Relaxed structures: amorphous Al38B37Si25 oxide

A learned potential made each cell by melting and quenching, and DFT then relaxed it at 0 K.

A cell of the glass, with its volume free (Al14B14O60Si9), relaxed in r2SCAN+rVV10:
97
Lattice="10.6717 0 0 0 10.6717 0 0 0 10.6717" pbc="T T T"
Si 5.399 2.686 0.003
Al 9.905 0.262 0.101
Al 6.218 5.639 0.146
O 2.311 7.336 0.128
B 1.711 4.632 0.231
O 8.218 10.632 0.183
Al 0.791 8.043 0.483
Si 7.427 9.261 0.492
O 5.641 4.102 0.646
O 9.594 3.925 0.743
O 10.097 6.791 0.962
O 5.542 1.571 1.21
O 1.261 4.895 1.519
O 6.594 6.446 1.646
O 0.045 0.494 1.829
Al 10.072 5.181 1.863
O 0.984 9.013 1.885
O 7.277 9.122 2.09
B 1.04 10.233 2.346
B 6.089 1.822 2.418
O 8.344 5.056 2.573
B 7.131 5.758 2.647
B 10.456 1.653 2.682
O 9.229 2.103 2.736
O 6.666 2.907 2.897
Al 1.864 5.375 3.215
O 1.942 0.05 3.262
O 6.005 0.687 3.318
O 0.88 2.154 3.348
Al 6.134 9.495 3.286
Al 8.25 3.391 3.387
O 2.277 6.986 3.529
O 0.093 5.225 3.593
O 4.696 8.741 3.621
B 1.979 1.381 3.663
O 2.902 4.183 3.846
O 6.482 5.622 3.868
O 3.084 1.856 4.318
Al 3.481 7.812 4.388
B 3.504 3.192 4.481
B 6.568 0.731 4.602
B 5.838 6.267 4.832
O 8.935 3.869 4.903
Si 9.897 5.145 5.012
O 9.016 6.548 5.021
O 6.901 10.118 4.968
O 4.533 6.484 5.082
O 6.768 1.826 5.323
O 4.64 3.413 5.264
O 9.448 0.191 5.773
O 6.537 6.899 5.905
O 3.408 8.456 6.14
Si 5.862 2.914 6.158
O 0.834 1.144 6.313
O 0.143 5.167 6.347
Si 8.151 7.013 6.297
Al 8.047 10.086 6.43
B 10.41 0.398 6.668
Al 4.832 7.459 6.718
O 8.443 8.468 6.798
O 6.844 3.869 6.932
B 1.935 1.395 7.059
O 5.247 1.943 7.367
O 2.469 2.558 7.441
O 8.409 5.908 7.468
O 2.719 0.312 7.589
Al 2.665 9.175 7.583
O 7.499 0.447 7.717
O 4.139 6.263 7.787
O 5.752 8.549 7.8
Al 10.121 5.378 7.906
O 1.049 8.697 7.925
O 10.292 10.58 7.998
Si 6.363 1.219 8.444
Al 3.712 1.677 8.373
Al 7.543 4.606 8.391
B 0.264 9.535 8.605
O 9.342 3.918 8.704
B 4.834 5.984 8.861
O 5.154 0.26 8.981
O 5.952 5.224 8.971
O 3.559 8.959 9.059
Si 5.119 9.261 9.109
O 10.254 6.585 9.167
O 6.657 2.386 9.547
O 4.023 2.436 9.891
O 0.981 4.035 9.915
O 10.31 1.751 10.049
O 0.138 9.46 10.047
Si 10.162 3.328 10.057
O 7.936 5.608 10.126
O 4.603 6.586 10.168
Si 9.087 6.748 10.278
O 8.327 8.143 10.389
O 5.959 9.08 10.479
O 2.957 5.071 10.572
B 3.222 6.41 10.559

A cell of the glass, with its volume free (Al14B14O60Si9), relaxed in r2SCAN+rVV10:
97
Lattice="10.5799 0 0 0 10.5799 0 0 0 10.5799" pbc="T T T"
O 4.849 10.45 0.141
O 4.749 2.314 0.223
O 5.37 5.171 0.258
Al 4.122 8.925 0.263
O 0.042 0.707 0.737
O 7.344 6.824 0.893
Si 9.021 0.405 0.995
O 9.683 4.809 0.966
O 0.142 7.426 0.961
O 2.211 9.875 1.025
O 7.556 3.941 1.133
Si 6.768 5.334 1.073
Al 0.565 5.62 1.236
O 8.982 9.406 1.415
O 4.609 7.674 1.462
B 4.351 2.373 1.644
B 8.875 4.024 1.634
O 1.885 4.486 1.734
O 8.148 1.195 2.087
Al 6.19 7.439 2.116
Si 10.051 8.406 2.073
O 3.789 1.249 2.155
O 4.541 3.493 2.319
B 1.91 9.675 2.385
O 6.202 5.655 2.653
O 9.197 3.367 2.802
O 0.703 9.185 2.781
O 0.615 5.92 3.15
O 6.712 8.607 3.229
B 3.289 0.773 3.346
Si 8.106 2.273 3.349
Si 1.771 4.702 3.321
O 2.821 10.024 3.307
O 9.26 7.694 3.42
Al 5.544 4.238 3.511
O 6.762 3.038 3.751
O 3.167 5.34 3.903
Si 7.856 8.34 4.293
O 1.239 3.654 4.405
O 3.12 1.424 4.489
Al 10.218 6.512 4.473
O 8.594 1.429 4.65
O 8.42 9.684 4.938
O 5.156 5.282 5.029
B 3.807 5.736 5.04
B 7.853 0.363 5.184
O 9.476 5.153 5.238
O 7.529 7.123 5.272
O 0.702 7.282 5.578
O 6.722 0.514 5.85
O 3.24 6.475 6.021
Al 2.605 0.857 6.062
Al 0.867 3.599 6.088
B 8.833 4.428 6.132
Al 6.486 5.98 6.082
O 7.543 4.598 6.551
Si 1.698 6.554 6.62
O 1.711 10.097 6.606
O 9.656 3.354 6.69
O 1.694 2.238 6.842
O 5.673 2.961 6.766
O 4.192 1.119 6.881
O 1.299 5.039 6.937
Al 5.859 0.239 7.346
B 4.595 2.374 7.328
O 5.588 6.55 7.396
O 9.625 8.826 7.537
O 5.296 9.208 7.473
B 9.035 2.414 7.56
B 6.691 3.478 7.635
Al 0.734 9.127 7.571
O 7.746 2.526 7.83
B 8.366 8.983 7.928
O 1.512 7.511 7.962
O 7.842 10.313 8.065
O 9.65 1.352 8.173
Si 5.868 7.906 8.188
O 3.841 2.978 8.33
O 7.522 7.981 8.258
Al 2.17 2.35 8.551
B 8.593 0.635 8.805
O 6.277 4.115 8.755
O 5.673 1.158 8.899
O 1.432 3.621 9.402
O 2.117 0.947 9.537
O 0.747 9.331 9.494
Al 4.807 3.885 9.641
B 1.963 4.801 9.679
O 3.338 5.088 9.711
O 5.171 7.788 9.654
Al 1.233 7.581 9.836
O 8.361 0.67 10.131
B 5.106 1.026 10.102
O 1.114 5.823 10.075
O 2.86 7.744 10.375
Si 1.242 0.011 10.457
Al 4.197 6.515 10.521

A cell of the glass, with its volume free (Al15B13O60Si9), relaxed in r2SCAN+rVV10:
97
Lattice="10.8108 0 0 0 10.8108 0 0 0 10.8108" pbc="T T T"
B 5.711 3.824 0.088
B 9.565 4.488 0.212
O 2.837 7.088 0.229
B 3.992 7.835 0.418
O 1.267 2.762 0.705
O 9.059 10.265 0.71
B 1.747 3.982 0.849
O 6.663 10.155 0.981
Si 4.987 10.192 1.107
O 6.154 3.344 1.275
O 4.075 8.868 1.353
O 10.07 4.578 1.463
O 6.741 6.075 2.009
O 1.872 4.534 2.172
O 8.093 8.045 2.165
Al 8.066 9.753 2.151
O 4.745 0.299 2.438
Al 5.906 4.625 2.405
O 4.21 4.844 2.426
B 7.307 7.095 2.593
Al 0.165 4.858 2.891
B 3.071 4.54 3.045
O 9.275 10.298 3.353
O 0.436 6.487 3.548
O 6.734 9.93 3.742
Si 5.614 0.35 3.78
O 6.256 1.827 3.915
O 9.13 5.637 3.872
B 9.98 0.193 4.101
O 6.766 4.392 4.063
O 7.055 7.107 4.136
B 10.119 6.639 4.225
O 0.355 3.859 4.348
O 2.963 4.237 4.346
O 8.688 2.661 4.479
Si 7.153 2.852 4.739
Si 7.716 5.683 4.664
O 10.709 0.97 4.768
Al 6.529 8.624 5.003
O 4.781 0.1 5.107
Al 10.268 2.647 5.232
O 9.727 7.487 5.2
O 4.888 8.229 5.292
Al 1.73 4.055 5.549
B 3.681 0.227 5.905
O 7.832 5.537 6.224
O 3.361 1.502 6.296
O 6.819 3.068 6.329
O 3.025 9.921 6.308
O 0.943 2.702 6.503
Si 10.234 8.069 6.646
Si 3.993 8.607 6.566
O 7.273 8.822 6.596
O 1.538 5.31 6.709
O 1.029 7.916 6.714
O 9.841 9.609 6.655
O 9.653 3.368 6.882
O 7.729 0.732 7.035
O 3.353 7.253 7.146
B 3.976 2.276 7.217
Al 8.103 4.144 7.168
Si 1.862 6.71 7.373
B 0.034 2.905 7.54
O 3.663 3.551 7.475
Al 8.501 10.133 7.597
Al 6.784 1.878 7.818
O 4.94 9.154 7.78
O 9.704 7.2 7.907
O 5.016 1.624 8.029
Si 6.4 8.487 7.983
O 6.364 6.92 8.248
O 7.583 3.372 8.638
O 0.097 2.608 8.821
O 1.491 6.575 9.034
O 7.217 9.471 8.987
Al 3.305 3.873 9.211
O 3.736 5.646 9.234
O 9.311 10.579 9.168
O 2.68 2.085 9.357
Al 5.41 6.263 9.524
Al 10.464 6.907 9.46
Al 4.284 1.488 9.697
O 7.339 1.507 9.832
B 8.011 2.755 9.835
Al 1.077 1.805 10.049
B 2.603 6.135 10.042
O 9.775 5.427 10.066
O 4.68 3.138 10.222
O 6.161 4.949 10.33
O 10.563 8.425 10.299
Al 7.737 10.602 10.286
Si 10.282 9.993 10.371
O 0.707 0.181 10.501
O 2.157 4.702 10.52
O 5.112 7.634 10.515
O 4.555 0.097 10.566
O 8.83 3.279 10.741
